Relaxed surfaces of HgZnCuAlS4 (I-4)

Miller indices refer to the conventional cell with roughly a = 5.4 Å, c = 10.8 Å. A slab's termination, or an adsorbate's site, needn't be the most stable one. Unless it was free, the lattice is the bulk crystal's, which may come from another functional.

A (101) slab (6 Al, 6 Cu, 6 Hg, 24 S and 6 Zn atoms), relaxed in r2SCAN+rVV10 with the first 20 atoms held:
48
Lattice="5.4525 0 0 0 12.1177 0 0 0 28.748" pbc="T T F"
S 1.249 1.641 11.343
S 3.976 7.7 11.343
Cu 0 6.022 11.939
Cu 2.726 12.08 11.939
S 4.165 4.258 12.705
S 1.439 10.317 12.705
Zn 0 2.379 13.157
Zn 2.726 8.438 13.157
S 4.203 0.482 13.643
S 1.477 6.541 13.643
Al 2.726 4.795 14.374
Al 0 10.854 14.374
S 1.288 3.134 14.936
S 4.014 9.193 14.936
Hg 2.726 1.152 15.591
Hg 0 7.211 15.591
S 3.976 5.246 16.212
S 1.249 11.305 16.212
Cu 0 3.568 16.809
Cu 2.726 9.627 16.809
S 3.907 6.705 7.621
S 1.228 0.539 7.683
Cu 2.727 2.002 8.097
Zn 5.175 5.308 8.665
S 1.495 9.016 8.659
Zn 2.434 11.04 8.737
S 4.438 3.068 8.776
Al 2.795 7.317 9.394
Al 0.046 1.187 9.477
S 1.364 5.65 10.138
S 4.091 11.648 10.135
Hg 2.721 3.583 10.695
Hg 0.097 9.521 10.66
S 4.175 1.804 17.576
S 1.424 7.863 17.586
Zn 2.758 6.035 18.042
Zn 0.05 12.081 18.066
S 1.539 4.073 18.474
S 4.261 10.122 18.472
Al 2.73 2.286 19.284
Al 0.01 8.318 19.331
S 1.479 0.495 19.806
S 3.988 6.705 19.864
Hg 5.163 4.526 20.071
Hg 2.624 9.901 20.193
Cu 5.343 1.632 20.681
S 3.706 2.868 21.241
S 0.842 8.902 21.299

A (110) slab (6 Al, 6 Cu, 6 Hg, 24 S and 6 Zn atoms), relaxed in r2SCAN+rVV10 with the first 24 atoms held:
48
Lattice="7.7109 0 0 0 10.8217 0 0 0 25.7064" pbc="T T F"
S 7.684 3.936 10.792
S 3.829 9.347 10.792
Cu 1.928 2.705 10.925
Al 5.783 2.705 10.925
Al 1.928 8.116 10.925
Cu 5.783 8.116 10.925
S 3.882 3.936 11.059
S 0.027 9.347 11.059
S 5.917 1.475 12.826
S 2.062 6.886 12.826
Zn 0 0 12.853
Hg 3.855 0 12.853
S 1.794 1.475 12.88
Hg 0 5.411 12.853
Zn 3.855 5.411 12.853
S 5.649 6.886 12.88
S 3.829 3.936 14.647
S 7.684 9.347 14.647
Al 1.928 2.705 14.781
Cu 5.783 2.705 14.781
Cu 1.928 8.116 14.781
Al 5.783 8.116 14.781
S 0.027 3.936 14.915
S 3.882 9.347 14.915
S 3.034 9.989 7.008
S 7.05 4.315 7.068
Cu 2.386 8.271 8.014
Zn 7.554 6.028 8.382
Al 7.649 2.908 8.567
S 5.852 7.484 8.688
S 1.932 1.983 8.757
Zn 4.255 10.581 8.772
Hg 1.133 10.462 8.979
S 5.924 1.376 9.138
S 1.899 6.589 9.248
Hg 4.594 5.651 9.48
Hg 6.972 0.24 16.226
S 1.957 1.179 16.459
S 5.643 6.787 16.569
Hg 2.722 5.051 16.727
Zn 7.311 5.17 16.934
S 1.923 7.393 16.949
S 5.714 2.073 17.018
Al 3.918 8.318 17.139
Zn 4.013 0.617 17.325
Cu 1.469 2.86 17.692
S 4.516 9.726 18.638
S 0.821 4.578 18.698

A (101) slab (3 Al, 3 Cu, 3 Hg, 12 S and 3 Zn atoms), relaxed in r2SCAN+rVV10 with the first 8 atoms held:
24
Lattice="5.4525 0 0 -2.7262 6.0589 0 0 0 27.9827" pbc="T T F"
S 1.439 0.653 11.939
Zn 0 4.832 12.391
S -1.249 2.936 12.877
Al 0 1.189 13.609
S 1.288 5.587 14.171
Hg 2.726 3.605 14.826
S 1.249 1.641 15.447
Cu 0 6.022 16.043
S 1.357 3.077 7.004
S -1.081 5.404 7.91
Zn 2.466 1.462 7.976
Al 0.109 3.653 8.683
S 4.126 2.006 9.443
Hg 2.776 5.945 9.677
S 1.294 4.129 10.626
Cu 2.708 2.413 11.177
S -1.299 4.272 16.894
Zn 0.001 2.389 17.203
S 4.223 0.461 17.755
Al 2.708 4.749 18.553
S 1.353 2.986 19.057
Hg 2.553 0.699 19.55
Cu -0.247 4.013 20.046
S -1.892 5.258 20.605

A (102) slab (6 Al, 6 Cu, 6 Hg, 24 S and 6 Zn atoms), relaxed in r2SCAN+rVV10 with the first 16 atoms held:
48
Lattice="5.4525 0 0 0 15.3632 0 0 0 24.0488" pbc="T T F"
S 1.477 3.735 10.911
S 1.249 11.309 11.017
S 1.288 0.093 11.058
Al 2.726 1.847 11.051
Zn 2.726 5.688 11.051
Cu 2.726 9.528 11.051
Hg 2.726 13.369 11.051
S 1.439 7.614 11.218
S 4.203 9.481 12.831
S 3.976 1.692 12.938
Hg 0 3.753 12.971
S 4.014 5.84 12.978
Al 0 7.593 12.971
Zn 0 11.434 12.971
Cu 0 15.275 12.971
S 4.165 13.36 13.138
S 1.18 4.012 6.993
S 1.575 7.608 6.975
S 1.195 15.102 7.045
S 1.231 11.426 7.228
Hg 2.275 1.819 7.558
Al 2.353 5.679 7.702
Zn 2.4 9.605 7.716
Cu 2.307 13.338 7.758
Cu 0.118 3.717 9.027
S 4.185 13.352 8.991
Zn 0.054 15.286 9.013
S 4.04 5.544 9.12
Hg 0.045 7.668 9.065
Al 0.028 11.511 9.095
S 4.065 9.705 9.213
S 4.167 1.877 9.282
S 1.531 15.229 14.725
S 1.318 7.479 14.809
Zn 2.733 1.82 14.931
S 1.297 11.529 14.889
Al 2.733 13.273 14.923
Cu 2.845 5.708 14.99
S 1.481 3.81 15.058
Hg 2.95 9.568 15.156
Al 5.076 3.87 16.266
Hg 5.122 15.089 16.33
Zn 5.158 7.599 16.404
Cu 5.03 11.338 16.354
S 4.061 2.009 16.84
S 4.074 5.666 16.945
S 3.798 13.148 16.889
S 4.272 9.449 17.242

A (123) slab (6 Al, 6 Cu, 6 Hg, 24 S and 6 Zn atoms), relaxed in r2SCAN+rVV10 with the first 18 atoms held:
48
Lattice="6.644 0 0 -2.2373 11.985 0 0 0 26.0381" pbc="T T F"
S -0.228 1.887 10.887
Zn -0.068 9.909 11.11
S 1.118 11.871 11.488
Al 3.254 8.049 11.615
S 4.334 10.042 11.701
Hg -0.068 6.189 12.12
S 1.149 8.397 12.385
Cu 3.254 4.328 12.625
S 4.178 6.43 12.908
Zn -0.068 2.468 13.13
S 1.118 4.429 13.508
Al 3.254 0.607 13.636
S 4.334 2.6 13.721
Hg 4.339 10.732 14.141
S 1.149 0.955 14.405
Cu 1.017 8.872 14.646
S 1.941 10.974 14.928
Zn 4.339 7.011 15.151
Hg 1.967 8.058 6.245
S 5.363 2.836 7.397
S 2.157 0.785 7.577
Zn 4.499 0.839 7.751
Al -1.204 10.992 8.245
S 3.251 10.898 8.354
S -0.037 9.243 8.877
Cu -1.195 7.371 9.242
S 3.23 7.5 9.445
Al 5.483 3.437 9.466
S -0.055 5.464 9.604
Zn 2.232 5.52 9.616
Hg 2.117 1.628 9.969
S 3.406 3.778 10.418
Cu 3.239 11.738 10.515
S -1.128 8.98 15.543
Al 1.015 5.082 15.67
S 2.089 7.1 15.74
S 5.478 5.318 16.255
Hg 4.116 2.969 16.393
Cu 0.97 1.441 16.729
S 1.808 3.55 17.062
Zn 2.056 11.612 17.239
S 5.56 1.491 17.633
Al -1.28 9.784 17.723
S -0.203 11.748 17.841
Cu -0.829 6.67 17.866
Hg 1.742 8.214 17.988
S 3.265 10.057 18.488
S -0.422 8.264 19.197

A (123) slab (6 Al, 6 Cu, 6 Hg, 24 S and 6 Zn atoms), relaxed in r2SCAN+rVV10 with the first 18 atoms held:
48
Lattice="6.644 0 0 -2.2373 11.985 0 0 0 26.0381" pbc="T T F"
S -0.228 1.887 10.887
Zn -0.068 9.909 11.11
S 1.118 11.871 11.488
Al 3.254 8.049 11.615
S 4.334 10.042 11.701
Hg -0.068 6.189 12.12
S 1.149 8.397 12.385
Cu 3.254 4.328 12.625
S 4.178 6.43 12.908
Zn -0.068 2.468 13.13
S 1.118 4.429 13.508
Al 3.254 0.607 13.636
S 4.334 2.6 13.721
Hg 4.339 10.732 14.141
S 1.149 0.955 14.405
Cu 1.017 8.872 14.646
S 1.941 10.974 14.928
Zn 4.339 7.011 15.151
Hg 2.448 4.285 7.003
S 5.38 2.858 7.415
S 2.177 0.821 7.615
Zn 4.513 0.851 7.789
S 3.273 10.912 8.339
Al -1.184 11.015 8.273
S -0.011 9.264 8.865
Cu -1.205 7.409 9.245
Zn 2.236 5.5 9.337
S 3.223 7.515 9.44
Al 5.484 3.476 9.506
S -0.069 5.494 9.635
Hg 2.152 1.683 10.035
S 3.41 3.839 10.431
Cu 3.247 11.737 10.51
S -1.129 8.982 15.547
Al 1.012 5.084 15.669
S 2.089 7.102 15.738
S 5.477 5.322 16.259
Hg 4.101 2.975 16.398
Cu 0.983 1.445 16.726
S 1.805 3.565 17.076
Zn 2.059 11.616 17.237
S 5.567 1.498 17.615
Al -1.28 9.791 17.724
S -0.197 11.751 17.845
Cu -0.827 6.68 17.864
Hg 1.744 8.218 17.983
S 3.266 10.062 18.489
S -0.418 8.273 19.198
